Relaxed structures: I-42d SiO2(001) on Pmc21 AlGaN2(010) [wurtzite (10-10)]

2 cells of SiO2(001) on 3 of AlGaN2(010), with [010] along [001]; the film is strained by +4.1% and −3.5% in the plane and −0.2% along its normal. The learned potential PET-MAD placed the film on the substrate, for up to three pairs of terminations. DFT then relaxed up to 6 Å on each side of the interface, with the rest of the substrate held and the rest of the film rigid, and the same atoms of each slab alone.

The interface (24 Al, 24 Ga, 48 N, 40 O and 20 Si atoms), relaxed in r2SCAN+rVV10:
156
Lattice="0 5.0877 0 -9.4244 0 0 0 0 51.2" pbc="T T F"
N -6.283 1.965 6.674
N -3.141 1.965 6.674
N 0 1.965 6.674
Ga -6.283 0.17 6.887
Ga -3.142 0.17 6.887
Ga 0 0.17 6.887
Al -7.853 2.531 7.436
Al -4.711 2.531 7.436
Al -1.57 2.531 7.436
N -7.853 4.422 7.542
N -4.712 4.422 7.542
N -1.57 4.422 7.542
N -7.854 1.895 9.278
N -4.713 1.895 9.278
N -1.571 1.895 9.278
Al -7.854 0.012 9.362
Al -4.712 0.012 9.362
Al -1.571 0.012 9.362
Ga -6.283 2.53 10.205
Ga -3.142 2.53 10.205
Ga 0 2.53 10.205
N -6.283 4.499 10.187
N -3.142 4.499 10.187
N 0 4.499 10.187
Ga -6.283 0.002 12.045
Ga -3.141 0.002 12.045
Ga 0 0.002 12.045
N -6.283 1.963 12.074
N -3.141 1.963 12.074
N 0 1.963 12.074
Al -7.854 2.544 12.946
Al -4.712 2.544 12.946
Al -1.571 2.544 12.946
N -7.854 4.433 12.983
N -4.712 4.433 12.983
N -1.571 4.433 12.983
Al -7.854 0 14.749
Al -4.712 0 14.749
Al -1.571 0 14.749
N -7.854 1.889 14.711
N -4.712 1.889 14.711
N -1.571 1.889 14.711
Ga -6.283 2.546 15.65
Ga -3.141 2.546 15.65
Ga 0 2.546 15.65
N -6.283 4.507 15.62
N -3.141 4.507 15.62
N 0 4.507 15.62
Ga -6.283 0.002 17.48
Ga -3.141 0.002 17.48
Ga 0 0.002 17.48
N -6.283 1.963 17.509
N -3.141 1.963 17.509
N 0 1.963 17.509
Al -7.854 2.544 18.381
Al -4.712 2.544 18.381
Al -1.571 2.544 18.381
N -7.854 4.433 18.418
N -4.712 4.433 18.418
N -1.571 4.433 18.418
N -7.854 1.889 20.146
N -4.712 1.889 20.146
N -1.571 1.889 20.146
Al -7.854 0 20.184
Al -4.712 0 20.184
Al -1.571 0 20.184
Ga -6.283 2.546 21.085
Ga -3.141 2.546 21.085
Ga 0 2.546 21.085
N -6.283 4.507 21.056
N -3.141 4.507 21.056
N 0 4.507 21.056
Ga -9.421 0.012 22.902
Ga -6.249 0.012 22.908
N -9.403 1.967 22.927
N -6.225 1.971 22.94
N -3.11 1.96 22.946
Ga -3.124 5.082 22.934
Al -7.82 2.561 23.733
Al -4.646 2.553 23.844
Al -1.546 2.551 23.828
N -7.836 4.442 23.831
N -1.532 4.442 23.848
N -4.718 4.446 23.877
N -7.788 1.902 25.479
Al -7.858 0.025 25.566
N -1.507 1.882 25.58
N -4.609 1.885 25.66
Al -4.612 5.081 25.687
Al -1.619 5.085 25.652
Ga -6.224 2.529 26.308
Ga -9.371 2.546 26.445
N -3.117 4.467 26.437
N -9.409 4.496 26.526
N -6.312 4.51 26.521
Ga -2.986 2.625 26.669
O -8.844 1.648 27.948
Si -9.256 0.101 28.136
Si -6.488 4.358 28.233
O -2.421 2.283 28.401
O -6.093 2.737 28.358
O -7.992 4.394 28.794
O -1.095 0.073 29.127
O -5.607 0.31 29.095
Si -1.712 1.525 29.609
Si -6.103 1.736 29.705
O -0.553 2.353 30.434
O -7.479 1.587 30.474
O -5.043 2.474 30.628
O -2.758 1.171 30.795
Si -8.753 1.98 31.412
Si -3.901 1.911 31.621
O -9.123 0.691 32.333
O -8.284 3.254 32.303
O -3.422 3.23 32.421
O -4.569 0.707 32.479
Si -8.701 4.5 33.254
Si -3.988 4.5 33.254
O -5.169 3.952 34.198
O -0.457 3.952 34.198
O -7.524 5.044 34.204
O -2.812 5.044 34.204
Si -6.343 4.501 35.151
Si -1.631 4.501 35.151
O -5.839 0.687 36.02
O -1.127 0.687 36.02
O -6.844 3.23 36.024
O -2.131 3.23 36.024
Si -6.345 1.956 36.895
Si -1.632 1.956 36.895
O -7.525 1.408 37.84
O -2.813 1.408 37.84
O -5.168 2.501 37.846
O -0.456 2.501 37.846
Si -8.699 1.957 38.792
Si -3.987 1.957 38.792
O -9.118 0.67 39.678
O -4.406 0.67 39.678
O -8.286 3.187 39.744
O -3.574 3.187 39.744
Si -8.441 4.576 40.55
Si -3.729 4.576 40.55
O -6.963 4.98 41.031
O -2.251 4.98 41.031
O -9.315 4.389 41.897
O -4.603 4.389 41.897
Si -6.062 4.874 42.37
Si -1.35 4.874 42.37
O -6.046 1.269 43.023
O -1.334 1.269 43.023
O -6.626 3.785 43.418
O -1.914 3.785 43.418
Si -7.017 2.285 43.808
Si -2.305 2.285 43.808
O -8.219 1.891 44.638
O -3.507 1.891 44.638

The strained slab of I-42d SiO2(001) alone (40 O and 20 Si atoms), relaxed in r2SCAN+rVV10:
60
Lattice="0 5.0877 0 -9.4244 0 0 0 0 30.24" pbc="T T F"
O -3.147 4.492 6.533
O -5.154 1.045 7.489
Si -4.354 4.748 7.644
O -0.9 0.665 7.726
Si -2.009 4.577 7.748
O -5.462 3.593 7.888
O -1.239 3.203 7.965
Si -5.213 2.178 8.644
Si -0.691 1.914 8.745
O -3.212 4.861 8.847
O -8.608 2.232 9.196
O -3.801 2.347 9.373
O -6.228 1.726 9.804
O -1.451 1.564 10.127
Si -7.651 2.042 10.49
Si -2.906 2.013 10.653
O -8.194 0.815 11.396
O -7.452 3.385 11.372
O -3.602 0.848 11.523
O -2.638 3.38 11.468
Si -7.825 4.632 12.34
Si -3.113 4.632 12.34
O -6.648 0.088 13.291
O -1.936 0.088 13.291
O -9.006 4.084 13.284
O -4.293 4.084 13.284
Si -5.467 4.633 14.237
Si -0.755 4.633 14.237
O -4.964 0.819 15.106
O -0.251 0.819 15.106
O -5.968 3.361 15.111
O -1.256 3.361 15.111
Si -5.469 2.088 15.981
Si -0.757 2.088 15.981
O -6.65 1.54 16.926
O -1.937 1.54 16.926
O -9.004 2.632 16.932
O -4.292 2.632 16.932
Si -7.823 2.089 17.878
Si -3.111 2.089 17.878
O -8.242 0.802 18.764
O -3.53 0.802 18.764
O -7.41 3.318 18.83
O -2.698 3.318 18.83
Si -7.566 4.708 19.636
Si -2.853 4.708 19.636
O -6.087 0.024 20.118
O -1.375 0.024 20.118
O -8.439 4.521 20.984
O -3.727 4.521 20.984
Si -5.187 5.006 21.456
Si -0.475 5.006 21.456
O -5.17 1.401 22.109
O -0.458 1.401 22.109
O -5.751 3.917 22.504
O -1.038 3.917 22.504
Si -6.141 2.417 22.894
Si -1.429 2.417 22.894
O -7.344 2.022 23.724
O -2.631 2.022 23.724
